Relaxed structures: R-3m YOF(0001) on P21/m PbTi3O7(001)

2 cells of YOF(0001) on 1 of PbTi3O7(001), with [1-210] along [010]; the film is strained by +0.6% and +0.4% in the plane and −0.4% along its normal. The learned potential PET-MAD placed the film on the substrate, for up to three pairs of terminations. DFT then relaxed up to 6 Å on each side of the interface, with the rest of the substrate held and the rest of the film rigid, and the same atoms of each slab alone.

The strained slab of R-3m YOF(0001) alone (12 F, 12 O and 12 Y atoms), relaxed in r2SCAN+rVV10:
36
Lattice="3.8079 0 0 0 6.5848 0 0 0 30.72" pbc="T T F"
F 0.954 1.149 6.662
F 2.858 4.441 6.662
Y 2.857 2.247 7.715
Y 0.953 5.54 7.715
O 2.857 0.051 8.274
O 0.954 3.344 8.274
O 2.857 2.248 9.958
O 0.953 5.541 9.958
Y 2.857 0.052 10.515
Y 0.953 3.345 10.515
F 0.953 1.151 11.555
F 2.857 4.443 11.555
F 2.858 0.055 12.925
F 0.954 3.347 12.925
Y 0.953 1.152 13.963
Y 2.857 4.444 13.963
O 2.857 2.248 14.511
O 0.953 5.54 14.511
O 0.954 1.153 16.229
O 2.858 4.445 16.229
Y 2.858 2.249 16.778
Y 0.954 5.541 16.778
F 2.858 0.053 17.816
F 0.954 3.346 17.816
F 2.858 2.25 19.175
F 0.954 5.542 19.175
Y 2.856 0.055 20.227
Y 0.952 3.348 20.227
O 0.954 1.151 20.782
O 2.858 4.443 20.782
O 2.86 0.055 22.466
O 0.956 3.348 22.466
Y 0.955 1.15 23.031
Y 2.859 4.443 23.031
F 2.862 2.252 24.083
F 0.958 5.545 24.083

The interface (12 F, 40 O, 4 Pb, 12 Ti and 12 Y atoms), relaxed in r2SCAN+rVV10:
80
Lattice="3.8079 0 0 0 6.5848 0 0 0 53.76" pbc="T T F"
O 0.955 0.889 7.227
O 0.955 3.872 7.706
Ti 0.956 5.826 7.954
O 2.858 5.766 8.247
Ti 0.956 2.302 8.504
O 2.858 1.983 9.086
O 0.954 6.561 9.713
Ti 2.859 6.417 10.123
O 0.954 2.863 10.504
O 2.86 4.82 10.836
Ti 2.854 2.895 10.97
O 2.855 0.94 11.633
O 2.856 3.151 12.793
Pb 0.952 4.875 13.044
Ti 2.856 1.275 13.575
O 0.952 1.482 13.862
O 2.856 6.071 14.063
O 0.952 4.048 15.232
O 2.856 2.053 15.433
Ti 0.952 2.26 15.72
Pb 2.856 5.244 16.251
O 0.952 0.384 16.502
O 0.952 2.64 17.676
Ti 0.952 0.667 18.3
O 0.952 5.335 18.588
O 2.856 0.746 18.704
Ti 0.952 3.701 19.268
O 2.856 3.442 19.73
O 0.952 1.618 20.178
Ti 2.856 1.359 20.64
O 0.952 4.314 21.204
O 2.856 6.31 21.32
Ti 2.856 4.393 21.608
O 2.854 2.412 22.223
O 2.854 4.643 23.41
Pb 0.948 6.276 23.928
Ti 2.849 2.76 24.133
O 0.947 2.993 24.447
O 2.854 1.006 24.742
O 2.849 3.462 25.977
O 0.941 5.554 26.192
Ti 0.947 3.75 26.259
Pb 2.86 0.911 27.103
O 0.94 2.45 27.588
F 0.931 0.137 29.059
F 2.837 3.826 29.097
Y 0.933 2.604 30.034
Y 2.835 5.806 30.232
O 2.836 1.47 30.585
O 0.931 4.721 30.774
O 0.932 2.525 32.38
O 2.835 5.855 32.427
Y 2.835 1.467 32.922
Y 0.931 4.723 32.982
F 0.931 0.35 33.995
F 2.835 3.64 33.986
F 2.835 1.445 35.352
F 0.931 4.737 35.352
Y 0.93 0.348 36.39
Y 2.834 3.64 36.39
O 0.93 2.544 36.938
O 2.834 5.837 36.938
O 0.931 0.347 38.655
O 2.835 3.639 38.655
Y 0.931 2.543 39.205
Y 2.835 5.835 39.205
F 2.835 1.446 40.242
F 0.931 4.739 40.242
F 0.931 2.542 41.602
F 2.835 5.835 41.602
Y 2.833 1.444 42.653
Y 0.929 4.736 42.653
O 0.931 0.349 43.209
O 2.835 3.641 43.209
O 2.837 1.444 44.893
O 0.934 4.737 44.893
Y 0.932 0.349 45.458
Y 2.837 3.641 45.458
F 0.935 2.539 46.509
F 2.839 5.832 46.509
